Relaxed structures: P-3m1 La2O2S(0001) on P63/mmc WS2(0001)

4 cells of La2O2S(0001) on 7 of WS2(0001), with [1-210] along [5-4-10]; the film is strained by +3.6% and +3.6% in the plane and −3.1% along its normal. The learned potential PET-MAD placed the film on the substrate, for up to three pairs of terminations. DFT then relaxed up to 6 Å on each side of the interface, with the rest of the substrate held and the rest of the film rigid, and the same atoms of each slab alone.

The interface (24 La, 24 O, 68 S and 28 W atoms), relaxed in r2SCAN+rVV10:
144
Lattice="-1.5837 8.2292 0 -6.3348 -5.4861 0 0 0 56" pbc="T T F"
S -6.334 -1.83 6.624
S -3.166 -1.83 6.624
S -4.75 0.913 6.624
S -1.583 0.913 6.624
S -6.334 3.656 6.624
S -3.166 3.656 6.624
S -1.583 6.4 6.624
W -6.335 -3.659 8.186
W -4.752 -0.916 8.186
W -1.584 -0.916 8.186
W -6.335 1.827 8.186
W -3.168 1.827 8.186
W -4.752 4.57 8.186
W -1.584 4.57 8.186
S -6.335 -1.829 9.748
S -3.167 -1.829 9.748
S -4.751 0.914 9.748
S -1.584 0.914 9.748
S -6.335 3.657 9.748
S -3.167 3.657 9.748
S -1.584 6.4 9.748
S -6.335 -3.657 12.801
S -4.751 -0.914 12.801
S -1.584 -0.914 12.801
S -6.335 1.829 12.801
S -3.167 1.829 12.801
S -4.751 4.572 12.801
S -1.584 4.572 12.801
W -6.335 -1.829 14.362
W -3.167 -1.829 14.362
W -4.751 0.914 14.362
W -1.584 0.914 14.362
W -6.335 3.657 14.362
W -3.167 3.657 14.362
W -1.584 6.401 14.362
S -6.335 -3.657 15.924
S -4.751 -0.914 15.924
S -1.584 -0.914 15.924
S -6.335 1.829 15.924
S -3.167 1.829 15.924
S -4.751 4.572 15.924
S -1.584 4.572 15.924
S -6.335 -1.829 19.01
S -3.167 -1.829 19.01
S -4.751 0.914 19.01
S -1.584 0.914 19.01
S -6.335 3.657 19.01
S -3.167 3.657 19.01
S -1.584 6.401 19.01
W -6.335 -3.657 20.572
W -4.751 -0.914 20.572
W -1.584 -0.914 20.572
W -6.335 1.829 20.572
W -3.167 1.829 20.572
W -4.751 4.572 20.572
W -1.584 4.572 20.572
S -6.335 -1.829 22.134
S -3.167 -1.829 22.134
S -4.751 0.914 22.134
S -1.584 0.914 22.134
S -6.335 3.657 22.134
S -3.167 3.657 22.134
S -1.584 6.401 22.134
S -4.754 -0.91 25.249
S -1.575 -0.903 25.247
S -4.743 4.569 25.25
S -6.329 -3.655 25.265
S -6.33 1.834 25.263
S -3.167 1.834 25.264
S -1.577 4.578 25.265
W -6.327 -1.827 26.827
W -3.162 -1.825 26.798
W -4.751 0.912 26.825
W -1.584 0.917 26.823
W -6.324 3.66 26.827
W -3.162 3.665 26.826
W -1.582 6.411 26.824
S -6.327 -3.661 28.393
S -4.737 -0.922 28.378
S -1.592 -0.908 28.374
S -6.33 1.833 28.401
S -3.173 1.832 28.392
S -4.739 4.588 28.379
S -1.575 4.586 28.391
O -4.807 0.07 31.244
O -1.663 2.768 31.223
O -5.692 4.146 31.245
O -2.47 6.81 31.248
La -6.401 -4.52 31.728
La -3.247 -1.807 31.735
La -7.246 -0.434 31.73
La -4.052 2.277 31.726
S -5.633 -2.258 33.613
S -2.463 0.476 33.61
S -6.428 1.852 33.618
S -3.267 4.587 33.614
La -4.844 0.023 35.492
La -1.677 2.764 35.493
La -5.636 4.135 35.492
La -2.467 6.879 35.492
O -6.427 -4.55 36.1
O -3.26 -1.807 36.1
O -7.219 -0.436 36.1
O -4.052 2.307 36.1
O -4.843 0.02 37.835
O -1.676 2.763 37.835
O -5.635 4.135 37.835
O -2.468 6.878 37.835
La -6.427 -4.551 38.442
La -3.259 -1.807 38.442
La -7.219 -0.436 38.442
La -4.051 2.307 38.442
S -5.634 -2.264 40.327
S -2.467 0.479 40.327
S -6.426 1.851 40.327
S -3.258 4.594 40.327
La -4.843 0.022 42.211
La -1.676 2.765 42.211
La -5.635 4.136 42.211
La -2.468 6.88 42.211
O -6.427 -4.55 42.818
O -3.26 -1.807 42.818
O -7.219 -0.436 42.818
O -4.052 2.307 42.818
O -4.843 0.02 44.553
O -1.676 2.763 44.553
O -5.635 4.135 44.553
O -2.468 6.878 44.553
La -6.428 -4.56 45.16
La -3.26 -1.817 45.16
La -7.22 -0.446 45.16
La -4.052 2.298 45.16
S -5.637 -2.269 47.07
S -2.47 0.474 47.07
S -6.429 1.845 47.07
S -3.262 4.588 47.07
La -4.844 0.011 48.981
La -1.677 2.754 48.981
La -5.636 4.126 48.981
La -2.469 6.869 48.981
O -6.428 -4.559 49.502
O -3.261 -1.816 49.502
O -7.22 -0.445 49.502
O -4.052 2.298 49.502

The strained slab of P-3m1 La2O2S(0001) alone (24 La, 24 O and 12 S atoms), relaxed in r2SCAN+rVV10:
60
Lattice="-1.5837 8.2292 0 -6.3348 -5.4861 0 0 0 32" pbc="T T F"
O -4.877 0.004 6.868
O -1.658 2.767 6.869
O -5.589 4.125 6.866
O -2.499 6.92 6.867
La -6.469 -4.566 7.388
La -3.249 -1.806 7.386
La -7.18 -0.459 7.388
La -4.077 2.344 7.388
S -5.634 -2.266 9.281
S -2.473 0.483 9.282
S -6.429 1.853 9.279
S -3.258 4.596 9.281
La -4.844 0.022 11.165
La -1.677 2.766 11.165
La -5.635 4.138 11.165
La -2.468 6.882 11.165
O -6.427 -4.548 11.777
O -3.259 -1.805 11.777
O -7.219 -0.433 11.777
O -4.051 2.31 11.777
O -4.843 0.023 13.512
O -1.675 2.766 13.512
O -5.635 4.138 13.512
O -2.467 6.881 13.512
La -6.426 -4.548 14.12
La -3.259 -1.805 14.12
La -7.218 -0.433 14.12
La -4.051 2.31 14.12
S -5.633 -2.261 16.005
S -2.466 0.482 16.005
S -6.425 1.854 16.005
S -3.258 4.597 16.005
La -4.843 0.025 17.888
La -1.675 2.768 17.888
La -5.635 4.139 17.888
La -2.467 6.882 17.888
O -6.427 -4.548 18.496
O -3.259 -1.805 18.496
O -7.219 -0.433 18.496
O -4.051 2.31 18.496
O -4.843 0.023 20.231
O -1.675 2.766 20.231
O -5.635 4.138 20.231
O -2.467 6.881 20.231
La -6.427 -4.557 20.837
La -3.26 -1.814 20.837
La -7.219 -0.443 20.837
La -4.051 2.3 20.837
S -5.637 -2.267 22.748
S -2.469 0.476 22.748
S -6.428 1.848 22.748
S -3.261 4.591 22.748
La -4.844 0.014 24.658
La -1.676 2.757 24.658
La -5.636 4.129 24.658
La -2.468 6.872 24.658
O -6.427 -4.556 25.18
O -3.26 -1.813 25.18
O -7.219 -0.442 25.18
O -4.052 2.301 25.18
